Relaxed structures: P-3m1 Ti2O(0001) on F-43m BN(110)

5 cells of Ti2O(0001) on 4 of BN(110), with [1-100] along [1-10]; the film is strained by +0.0% and −2.0% in the plane and +0.8% along its normal. The learned potential PET-MAD placed the film on the substrate, for up to three pairs of terminations. DFT then relaxed up to 6 Å on each side of the interface, with the rest of the substrate held and the rest of the film rigid, and the same atoms of each slab alone.

The interface (44 B, 44 N, 15 O and 30 Ti atoms), relaxed in r2SCAN+rVV10:
133
Lattice="-5.1061 0 0 -2.5531 -7.2211 0 0 0 40.96" pbc="T T F"
N -6.383 -4.457 6.71
N -3.83 -4.457 6.71
N -3.83 -0.846 6.71
N -1.277 -0.846 6.71
B -5.107 -3.8 6.929
B -2.554 -3.8 6.929
B -5.107 -0.19 6.929
B -2.554 -0.19 6.929
B -6.383 -5.42 7.933
B -3.83 -5.42 7.933
B -3.83 -1.809 7.933
B -1.277 -1.809 7.933
N -5.106 -6.298 7.95
N -2.553 -6.298 7.95
N -5.106 -2.687 7.95
N -2.553 -2.687 7.95
N -6.383 -4.515 9.258
N -3.83 -4.515 9.258
B -5.106 -3.614 9.274
B -2.553 -3.614 9.274
N -3.83 -0.904 9.258
N -1.277 -0.904 9.258
B -5.106 -0.004 9.274
B -2.553 -0.004 9.274
N -5.106 -6.319 10.526
N -2.553 -6.319 10.526
B -6.383 -5.416 10.526
B -3.83 -5.416 10.526
N -5.106 -2.708 10.526
N -2.553 -2.708 10.526
B -3.83 -1.805 10.526
B -1.276 -1.805 10.526
N -6.383 -4.513 11.803
N -3.83 -4.513 11.803
B -5.106 -3.611 11.803
B -2.553 -3.611 11.803
N -3.83 -0.903 11.803
N -1.277 -0.903 11.803
B -2.553 0 11.803
B 0 0 11.803
N -5.106 -6.319 13.079
N -2.553 -6.319 13.079
B -6.383 -5.416 13.079
B -3.83 -5.416 13.079
N -5.106 -2.708 13.079
N -2.553 -2.708 13.079
B -3.83 -1.805 13.079
B -1.276 -1.805 13.079
N -6.383 -4.513 14.356
N -3.83 -4.513 14.356
B -5.106 -3.611 14.356
B -2.553 -3.611 14.356
N -3.83 -0.903 14.356
N -1.277 -0.903 14.356
B -2.553 0 14.356
B 0 0 14.356
N -5.106 -6.319 15.632
N -2.553 -6.319 15.632
B -6.383 -5.416 15.632
B -3.83 -5.416 15.632
N -5.106 -2.708 15.632
N -2.553 -2.708 15.632
B -3.83 -1.805 15.632
B -1.276 -1.805 15.632
B -7.656 -7.219 16.908
B -5.11 -7.219 16.909
N -6.382 -4.517 16.919
N -3.829 -4.52 16.908
B -5.107 -3.618 16.9
B -2.551 -3.618 16.901
N -3.83 -0.902 16.884
N -1.277 -0.894 16.922
B -3.83 -1.833 18.139
N -5.112 -6.306 18.212
N -2.546 -6.304 18.207
B -6.381 -5.411 18.209
B -3.829 -5.428 18.21
N -5.107 -2.706 18.166
N -2.552 -2.706 18.169
B -1.276 -1.81 18.202
N -3.832 -0.931 19.32
N -3.828 -4.508 19.433
B -5.078 -3.636 19.393
B -2.581 -3.637 19.399
B -5.07 -0.068 19.422
B -2.594 -0.078 19.428
N -6.38 -4.423 19.531
N -1.27 -0.91 19.51
Ti -1.292 -2.749 21.204
Ti -3.861 -1.279 21.24
Ti -6.424 -5.715 21.293
Ti -3.854 -7.058 21.36
Ti -3.859 -4.039 21.393
Ti -4.766 -5.604 23.54
Ti -2.198 -4.176 23.522
Ti -2.244 -1.296 23.506
Ti -7.317 -7.068 23.577
Ti -4.79 -2.699 23.567
O -5.6 -7.059 24.867
O -3.061 -5.599 24.87
O -5.615 -4.173 24.871
O -3.056 -2.728 24.867
O -0.531 -1.275 24.875
Ti -3.909 -7.055 26.177
Ti -6.461 -5.612 26.179
Ti -3.907 -4.165 26.179
Ti -1.359 -2.722 26.177
Ti -3.908 -1.279 26.179
Ti -7.348 -7.054 28.397
Ti -4.795 -5.61 28.397
Ti -2.242 -4.166 28.397
Ti -4.795 -2.722 28.397
Ti -2.242 -1.277 28.397
O -5.642 -7.055 29.711
O -3.089 -5.61 29.711
O -5.642 -4.166 29.711
O -3.089 -2.722 29.711
O -0.536 -1.278 29.711
Ti -3.94 -7.057 30.99
Ti -6.493 -5.613 30.99
Ti -3.94 -4.169 30.99
Ti -1.387 -2.725 30.99
Ti -3.94 -1.28 30.99
Ti -7.37 -7.056 33.342
Ti -4.817 -5.612 33.342
Ti -2.264 -4.168 33.342
Ti -4.817 -2.724 33.342
Ti -2.264 -1.279 33.342
O -5.685 -7.057 34.24
O -3.132 -5.613 34.24
O -5.685 -4.169 34.24
O -3.132 -2.725 34.24
O -0.579 -1.28 34.24

The strained slab of P-3m1 Ti2O(0001) alone (15 O and 30 Ti atoms), relaxed in r2SCAN+rVV10:
45
Lattice="-5.1061 0 0 -2.5531 -7.2211 0 0 0 25.92" pbc="T T F"
Ti -3.89 -7.052 6.524
Ti -6.442 -5.607 6.523
Ti -3.89 -4.163 6.523
Ti -1.337 -2.719 6.523
Ti -3.889 -1.275 6.523
Ti -7.325 -7.046 8.717
Ti -4.771 -5.601 8.718
Ti -2.219 -4.157 8.717
Ti -4.772 -2.713 8.718
Ti -2.219 -1.269 8.718
O -5.622 -7.046 10.04
O -3.068 -5.602 10.039
O -5.622 -4.158 10.039
O -3.068 -2.714 10.039
O -0.515 -1.269 10.039
Ti -3.915 -7.047 11.358
Ti -6.468 -5.602 11.358
Ti -3.915 -4.158 11.358
Ti -1.362 -2.714 11.358
Ti -3.915 -1.27 11.358
Ti -7.357 -7.049 13.575
Ti -4.804 -5.605 13.575
Ti -2.251 -4.161 13.575
Ti -4.804 -2.716 13.575
Ti -2.251 -1.272 13.575
O -5.651 -7.049 14.889
O -3.098 -5.605 14.889
O -5.651 -4.161 14.889
O -3.098 -2.717 14.889
O -0.544 -1.272 14.889
Ti -3.948 -7.052 16.168
Ti -6.501 -5.608 16.168
Ti -3.948 -4.164 16.168
Ti -1.395 -2.719 16.168
Ti -3.948 -1.275 16.168
Ti -7.379 -7.051 18.52
Ti -4.826 -5.607 18.52
Ti -2.273 -4.163 18.52
Ti -4.826 -2.718 18.52
Ti -2.273 -1.274 18.52
O -5.694 -7.052 19.419
O -3.141 -5.608 19.419
O -5.694 -4.164 19.419
O -3.141 -2.72 19.419
O -0.588 -1.275 19.419
